Relaxed structures: RaSr2F6

One point defect at a time was put into RaSr2F6: Ra vacancy; H interstitial. The perfect cell has 36 atoms. Its lattice was held, and the atoms relaxed.

RaSr2F6 (I4/mmm), relaxed in r2SCAN:
{"group": "I4/mmm", "cell": {"a": 4.207, "c": 18.219}, "sites": [["F", "4d", 0, 0.5, 0.25], ["F", "8g", 0, 0.5, 0.0938], ["Ra", "2a", 0, 0, 0], ["Sr", "4e", 0, 0, 0.3277]]}

RaSr2F6 (I4/mmm), relaxed in r2SCAN+D4:
{"group": "I4/mmm", "cell": {"a": 4.198, "c": 18.186}, "sites": [["F", "4d", 0, 0.5, 0.25], ["F", "8g", 0, 0.5, 0.0939], ["Ra", "2a", 0, 0, 0], ["Sr", "4e", 0, 0, 0.3276]]}

A neutral Ra vacancy in RaSr2F6 (I4/mmm), 36-atom cell, spin-polarized, relaxed in r2SCAN:
{"group": "C2/m", "cell": {"a": 11.9, "b": 11.9, "c": 9.583, "beta": 108.09}, "sites": [["F", "4h", 0, 0.1236, 0.5], ["F", "4h", 0, 0.3753, 0.5], ["F", "8j", 0.0778, 0.3762, 0.8139], ["F", "8j", 0.0854, 0.137, 0.7921], ["F", "8j", 0.1699, 0.3758, 0.1867], ["F", "8j", 0.1812, 0.1331, 0.1931], ["F", "8j", 0.2497, 0.1245, 0.4991], ["Ra", "2b", 0, 0.5, 0], ["Ra", "4e", 0.25, 0.25, 0], ["Sr", "4i", 0.1638, 0.5, 0.6582], ["Sr", "4i", 0.1681, 0, 0.6561], ["Sr", "8j", 0.087, 0.2521, 0.3436]]}

A neutral Ra vacancy in RaSr2F6 (I4/mmm), 36-atom cell, spin-polarized, relaxed in PBEsol:
{"group": "C2/m", "cell": {"a": 11.832, "b": 11.832, "c": 9.504, "beta": 108.13}, "sites": [["F", "4h", 0, 0.1234, 0.5], ["F", "4h", 0, 0.3751, 0.5], ["F", "8j", 0.0775, 0.3765, 0.8154], ["F", "8j", 0.0864, 0.1373, 0.7984], ["F", "8j", 0.1694, 0.3763, 0.1845], ["F", "8j", 0.185, 0.136, 0.1974], ["F", "8j", 0.2497, 0.1242, 0.5018], ["Ra", "2b", 0, 0.5, 0], ["Ra", "4e", 0.25, 0.25, 0], ["Sr", "4i", 0.1644, 0.5, 0.6573], ["Sr", "4i", 0.1654, 0, 0.6582], ["Sr", "8j", 0.0862, 0.2505, 0.3433]]}

A neutral Ra vacancy in RaSr2F6 (I4/mmm), 36-atom cell, spin-polarized, relaxed in r2SCAN+D4:
{"group": "C2/m", "cell": {"a": 11.875, "b": 11.875, "c": 9.565, "beta": 108.08}, "sites": [["F", "4h", 0, 0.1236, 0.5], ["F", "4h", 0, 0.3753, 0.5], ["F", "8j", 0.0778, 0.3761, 0.8137], ["F", "8j", 0.0853, 0.1365, 0.7936], ["F", "8j", 0.17, 0.3756, 0.1869], ["F", "8j", 0.1806, 0.1327, 0.1925], ["F", "8j", 0.2497, 0.1246, 0.4992], ["Ra", "2b", 0, 0.5, 0], ["Ra", "4e", 0.25, 0.25, 0], ["Sr", "4i", 0.164, 0.5, 0.6581], ["Sr", "4i", 0.1677, 0, 0.6562], ["Sr", "8j", 0.0869, 0.2517, 0.3436]]}

A neutral H interstitial in RaSr2F6 (I4/mmm), 36-atom cell, spin-polarized, relaxed in r2SCAN:
{"group": "C2/m", "cell": {"a": 11.9, "b": 11.9, "c": 9.583, "beta": 108.09}, "sites": [["F", "4h", 0, 0.1248, 0.5], ["F", "4h", 0, 0.375, 0.5], ["F", "8j", 0.0778, 0.3751, 0.8119], ["F", "8j", 0.0785, 0.1255, 0.8121], ["F", "8j", 0.1719, 0.3751, 0.1881], ["F", "8j", 0.1725, 0.1255, 0.1879], ["F", "8j", 0.2498, 0.1249, 0.4997], ["H", "2a", 0, 0, 0], ["Ra", "4g", 0, 0.2508, 0], ["Ra", "4i", 0.2492, 0.5, 0.9999], ["Sr", "4i", 0.0859, 0, 0.3441], ["Sr", "4i", 0.0863, 0.5, 0.3451], ["Sr", "8j", 0.1637, 0.2499, 0.655]]}

A neutral H interstitial in RaSr2F6 (I4/mmm), 36-atom cell, spin-polarized, relaxed in PBEsol:
{"group": "C2/m", "cell": {"a": 11.832, "b": 11.832, "c": 9.504, "beta": 108.13}, "sites": [["F", "4h", 0, 0.1249, 0.5], ["F", "4h", 0, 0.375, 0.5], ["F", "8j", 0.0782, 0.375, 0.8129], ["F", "8j", 0.0786, 0.1254, 0.8129], ["F", "8j", 0.1717, 0.375, 0.1871], ["F", "8j", 0.1722, 0.1254, 0.1871], ["F", "8j", 0.2499, 0.125, 0.4998], ["H", "2a", 0, 0, 0], ["Ra", "4g", 0, 0.2504, 0], ["Ra", "4i", 0.2496, 0.5, 0], ["Sr", "4i", 0.0859, 0, 0.3437], ["Sr", "4i", 0.0861, 0.5, 0.3444], ["Sr", "8j", 0.1639, 0.25, 0.6555]]}

A neutral H interstitial in RaSr2F6 (I4/mmm), 36-atom cell, spin-polarized, relaxed in r2SCAN+D4:
{"group": "C2/m", "cell": {"a": 11.875, "b": 11.875, "c": 9.565, "beta": 108.08}, "sites": [["F", "4h", 0, 0.1248, 0.5], ["F", "4h", 0, 0.3749, 0.5], ["F", "8j", 0.0778, 0.3751, 0.8117], ["F", "8j", 0.0785, 0.1255, 0.812], ["F", "8j", 0.1719, 0.3752, 0.1883], ["F", "8j", 0.1725, 0.1255, 0.188], ["F", "8j", 0.2498, 0.1249, 0.4997], ["H", "2a", 0, 0, 0], ["Ra", "4g", 0, 0.2508, 0], ["Ra", "4i", 0.2492, 0.5, 0.9999], ["Sr", "4i", 0.0859, 0, 0.3441], ["Sr", "4i", 0.0864, 0.5, 0.3452], ["Sr", "8j", 0.1637, 0.2499, 0.655]]}
